Relaxed structures from a DFT study of these cases:
- tricarbonyl(trimethylenemethane)ruthenium adsorbed on a full inhibitor layer of butylphosphonic acid (bound by BuPO3H2 → PC4H10O3* + ½ H2; 5.6 per nm²) on bare TiN(100)
- the reaction [C4H10O3P]* + Ru(tmm)(CO)3 → [C4H10O3P]Ru(tmm)(CO)2* + CO (Ru(tmm)(CO)3 = tricarbonyl(trimethylenemethane)ruthenium) at a full inhibitor layer of butylphosphonic acid (bound by BuPO3H2 → PC4H10O3* + ½ H2; 5.6 per nm²) on bare TiN(100)
- the reaction Ru(tmm)(CO)3 → Ru(tmm)(CO)2* + CO* (Ru(tmm)(CO)3 = tricarbonyl(trimethylenemethane)ruthenium) at a full inhibitor layer of butylphosphonic acid (bound by BuPO3H2 → PC4H10O3* + ½ H2; 5.6 per nm²) on bare TiN(100)
- tricarbonyl(trimethylenemethane)ruthenium adsorbed on a full inhibitor layer of butylphosphonic acid (bound by BuPO3H2 → PC4H10O3* + ½ H2; 5.6 per nm²), less one molecule per cell, on bare TiN(100)
- the reaction Ru(tmm)(CO)3 → Ru(tmm)(CO)2* + CO* (Ru(tmm)(CO)3 = tricarbonyl(trimethylenemethane)ruthenium) at a full inhibitor layer of butylphosphonic acid (bound by BuPO3H2 → PC4H10O3* + ½ H2; 5.6 per nm²), less one molecule per cell, on bare TiN(100)
- the reaction [C4H10O3P]* + Ru(tmm)(CO)3 → [C4H10O3P]Ru(tmm)(CO)2* + CO (Ru(tmm)(CO)3 = tricarbonyl(trimethylenemethane)ruthenium) at a full inhibitor layer of butylphosphonic acid (bound by BuPO3H2 → PC4H10O3* + ½ H2; 5.6 per nm²), less one molecule per cell, on bare TiN(100)

They can include metastable forms and reference structures, such as a clean host or a free molecule. Learned potentials proposed many of the starting structures, and made any amorphous part.

A slab (C43H96N80O30P9RuTi80), relaxed in r2SCAN+rVV10 with the first 80 atoms held:
339
Lattice="13.3585 0 0 0 13.3585 0 0 0 32.5" pbc="T T F"
N 0 0 6
N 6.679 0 6
Ti 4.676 0.668 6
Ti 11.355 0.668 6
N 2.672 1.336 6
N 9.351 1.336 6
Ti 0.668 2.004 6
Ti 7.347 2.004 6
N 5.343 2.672 6
N 12.023 2.672 6
Ti 3.34 3.34 6
Ti 10.019 3.34 6
N 1.336 4.008 6
N 8.015 4.008 6
Ti 6.011 4.676 6
Ti 12.691 4.676 6
N 4.008 5.343 6
N 10.687 5.343 6
Ti 2.004 6.011 6
Ti 8.683 6.011 6
N 0 6.679 6
N 6.679 6.679 6
Ti 4.676 7.347 6
Ti 11.355 7.347 6
N 2.672 8.015 6
N 9.351 8.015 6
Ti 0.668 8.683 6
Ti 7.347 8.683 6
N 5.343 9.351 6
N 12.023 9.351 6
Ti 3.34 10.019 6
Ti 10.019 10.019 6
N 1.336 10.687 6
N 8.015 10.687 6
Ti 6.011 11.355 6
Ti 12.691 11.355 6
N 4.008 12.023 6
N 10.687 12.023 6
Ti 2.004 12.691 6
Ti 8.683 12.691 6
Ti 0 0 8.112
Ti 6.679 0 8.112
N 4.676 0.668 8.112
N 11.355 0.668 8.112
Ti 2.672 1.336 8.112
Ti 9.351 1.336 8.112
N 0.668 2.004 8.112
N 7.347 2.004 8.112
Ti 5.343 2.672 8.112
Ti 12.023 2.672 8.112
N 3.34 3.34 8.112
N 10.019 3.34 8.112
Ti 1.336 4.008 8.112
Ti 8.015 4.008 8.112
N 6.011 4.676 8.112
N 12.691 4.676 8.112
Ti 4.008 5.343 8.112
Ti 10.687 5.343 8.112
N 2.004 6.011 8.112
N 8.683 6.011 8.112
Ti 0 6.679 8.112
Ti 6.679 6.679 8.112
N 4.676 7.347 8.112
N 11.355 7.347 8.112
Ti 2.672 8.015 8.112
Ti 9.351 8.015 8.112
N 0.668 8.683 8.112
N 7.347 8.683 8.112
Ti 5.343 9.351 8.112
Ti 12.023 9.351 8.112
N 3.34 10.019 8.112
N 10.019 10.019 8.112
Ti 1.336 10.687 8.112
Ti 8.015 10.687 8.112
N 6.011 11.355 8.112
N 12.691 11.355 8.112
Ti 4.008 12.023 8.112
Ti 10.687 12.023 8.112
N 2.004 12.691 8.112
N 8.683 12.691 8.112
Ti 4.676 0.675 10.235
Ti 11.354 0.661 10.226
Ti 0.667 2.008 10.232
Ti 7.353 2.006 10.226
Ti 3.337 3.335 10.227
Ti 10.019 3.34 10.224
N 8.012 4.004 10.25
Ti 6 4.659 10.223
Ti 12.685 4.672 10.226
N 4.001 5.343 10.25
N 10.69 5.345 10.247
Ti 1.995 6.016 10.237
Ti 8.694 5.985 10.212
N 6.679 6.68 10.232
Ti 11.376 7.347 10.22
Ti 4.656 7.351 10.217
N 9.351 8.015 10.233
Ti 0.679 8.683 10.227
Ti 7.334 8.712 10.216
Ti 3.35 10.024 10.24
Ti 10.027 10.038 10.214
Ti 6.014 11.352 10.225
Ti 12.694 11.36 10.23
Ti 2.007 12.688 10.227
Ti 8.678 12.687 10.23
N 0.004 0.003 10.259
N 6.678 0.001 10.259
N 2.67 1.335 10.26
N 9.352 1.334 10.26
N 5.344 2.669 10.258
N 12.02 2.669 10.259
N 1.335 4.01 10.259
N 0.002 6.679 10.259
N 2.672 8.019 10.262
N 5.34 9.351 10.255
N 12.029 9.354 10.251
N 1.34 10.687 10.26
N 8.019 10.69 10.26
N 4.013 12.026 10.263
N 10.687 12.027 10.257
Ti 6.683 6.679 12.209
Ti 9.346 8.013 12.209
N 4.67 0.688 12.313
N 11.359 0.65 12.288
N 0.656 2.022 12.308
N 7.354 1.993 12.292
N 3.342 3.33 12.296
N 10.007 3.353 12.295
N 6.002 4.701 12.304
N 12.69 4.662 12.288
Ti 3.997 5.343 12.339
Ti 10.669 5.346 12.347
N 1.995 6.03 12.325
N 8.674 6.028 12.33
N 4.69 7.326 12.288
N 11.333 7.368 12.3
N 0.676 8.669 12.291
N 7.36 8.667 12.34
Ti 12.028 9.359 12.342
N 3.346 10.033 12.329
N 10.026 9.992 12.281
N 6.024 11.335 12.287
N 12.687 11.371 12.305
N 2.014 12.677 12.291
N 8.677 12.703 12.304
Ti -0.001 0.001 12.364
Ti 6.69 0.001 12.379
Ti 2.677 1.341 12.383
Ti 9.346 1.341 12.37
Ti 5.35 2.683 12.363
Ti 12.022 2.671 12.385
Ti 1.327 4.016 12.359
Ti 8.02 4.021 12.37
Ti 13.354 6.684 12.383
Ti 2.685 8.02 12.37
Ti 5.366 9.34 12.381
Ti 1.348 10.686 12.379
Ti 8.011 10.668 12.403
Ti 4.013 12.026 12.37
Ti 10.687 12.019 12.386
O 2.478 1.225 14.362
O 9.535 1.416 14.446
O 11.825 2.534 14.36
O 7.87 3.942 14.352
O 3.809 5.218 14.41
O 10.807 5.401 14.401
O 13.08 6.596 14.367
O 5.269 9.159 14.381
O 12.234 9.465 14.427
O 1.171 10.563 14.365
O 8.22 10.72 14.404
O 10.505 11.866 14.357
O 6.523 13.248 14.355
O 0.193 0.096 14.452
O 5.565 2.834 14.457
O 1.5 4.136 14.459
O 2.946 8.1 14.482
O 4.23 12.139 14.46
H 11.53 8.362 15.149
P 1.297 0.831 15.232
P 10.643 2.139 15.233
P 6.645 3.652 15.195
H 5.149 5.172 15.152
P 11.835 6.246 15.165
P 4.064 8.833 15.247
P 13.34 10.179 15.226
P 9.307 11.438 15.198
P 5.337 12.883 15.233
H 8.88 0.169 15.316
H 4.965 1.639 15.288
H 0.838 2.919 15.308
H 10.149 4.217 15.308
P 2.576 4.869 15.259
H 2.27 6.987 15.3
H 3.646 10.942 15.286
H 12.914 12.267 15.314
O 11.113 7.564 15.622
O 6.011 5.019 15.654
O 4.786 0.844 15.877
O 0.73 2.13 15.91
O 10.091 3.434 15.923
O 2.037 6.195 15.887
O 3.5 10.146 15.887
O 12.775 11.471 15.91
O 8.762 12.733 15.908
H 10.105 9.451 16.142
H 0.635 8.157 16.246
H 11.292 0.134 16.293
H 6.036 10.914 16.324
H 1.984 12.201 16.301
H 7.447 1.805 16.356
H 3.228 2.888 16.375
H 12.529 4.365 16.378
H 4.793 6.873 16.382
C 11.163 1.163 16.639
C 0.494 9.176 16.616
C 9.81 10.411 16.566
C 1.837 13.229 16.643
C 7.172 2.814 16.684
C 3.086 3.924 16.693
C 12.333 5.404 16.661
C 4.626 7.908 16.681
C 5.866 11.941 16.658
H 2.826 0.273 16.875
H 12.154 1.547 16.89
H 13.298 5.843 16.93
H 5.62 8.321 16.896
H 1.485 9.561 16.874
H 6.848 12.358 16.89
H 8.106 3.304 16.968
H 4.073 4.315 16.957
H 10.71 10.874 16.977
H 7.877 9.716 17.234
H 9.248 0.884 17.614
H 5.268 2.313 17.6
H 10.371 5.131 17.551
H 11.971 8.765 17.605
H 1.165 3.662 17.663
H 2.745 7.603 17.694
C 8.772 10.181 17.661
H 3.992 11.576 17.682
H 13.31 12.899 17.661
C 11.367 5.476 17.84
C 12.945 9.193 17.848
C 10.254 1.216 17.868
C 6.225 2.754 17.88
C 2.169 4.007 17.916
C 3.743 7.982 17.925
C 4.972 12.003 17.896
C 0.95 13.273 17.889
H 8.46 11.139 18.088
H 0.836 0.952 18.221
H 10.169 2.25 18.217
H 6.026 3.769 18.239
H 2.077 5.052 18.233
H 11.258 6.517 18.16
H 3.624 9.028 18.227
H 12.769 10.228 18.161
H 4.812 13.05 18.176
H 9.666 8.343 18.316
H 7.071 0.921 18.601
H 1.726 11.421 18.648
H 10.956 12.683 18.605
H 2.884 2.145 18.712
H 12.07 3.614 18.65
H 0.433 7.396 18.668
H 4.474 6.142 18.773
C 9.338 9.29 18.763
H 5.822 10.229 18.761
C 10.798 0.34 18.991
C 6.846 1.92 18.995
C 11.876 4.634 19.004
C 0.213 8.418 19.001
C 1.55 12.441 19.015
C 2.71 3.169 19.069
C 4.316 7.182 19.09
C 5.597 11.257 19.069
H 1.18 8.868 19.249
H 10.238 9.764 19.171
H 11.787 0.706 19.287
H 7.813 2.356 19.274
H 12.843 5.027 19.337
H 5.307 7.574 19.347
H 6.564 11.714 19.312
H 2.536 12.841 19.272
H 3.69 3.554 19.369
O 7.602 5.531 19.381
H 7.459 8.509 19.512
H 9.964 4.113 19.878
C 8.354 9.011 19.889
H 8.91 13.221 19.946
H 5.005 1.334 19.984
H 0.801 2.729 19.998
H 11.737 7.891 20.036
H 13.061 11.95 20.041
H 2.427 6.794 20.081
H 3.76 10.748 20.105
C 9.884 0.285 20.207
C 5.965 1.795 20.227
C 10.899 4.601 20.168
C 12.694 8.374 20.245
C 1.777 3.142 20.27
C 3.407 7.221 20.31
C 4.716 11.236 20.31
C 0.678 12.391 20.261
H 8.033 9.934 20.379
C 7.334 5.575 20.492
H 10.65 5.618 20.482
H 9.709 1.286 20.613
H 3.25 8.25 20.647
H 12.481 9.383 20.609
H 0.503 0.036 20.659
H 5.757 2.777 20.657
H 1.613 4.149 20.663
H 8.796 8.364 20.652
H 4.498 12.25 20.655
H 6.444 1.188 21
H 11.31 4.068 21.029
H 1.146 11.797 21.05
H 10.314 13.031 21.002
H 2.187 2.537 21.081
H 3.825 6.661 21.146
H 13.179 7.824 21.054
H 5.196 10.699 21.129
H 8.906 3.563 22.24
C 5.239 4.766 22.33
O 4.227 4.232 22.381
Ru 6.942 5.629 22.368
H 9.795 5.859 22.412
C 6.305 7.431 22.397
O 5.956 8.52 22.446
C 8.144 3.833 22.961
C 9.007 6.082 23.119
H 7.551 3.017 23.357
H 9.084 7.029 23.638
C 8.343 4.996 23.77
C 7.225 5.374 24.576
H 6.608 4.597 25.01
H 7.271 6.306 25.125
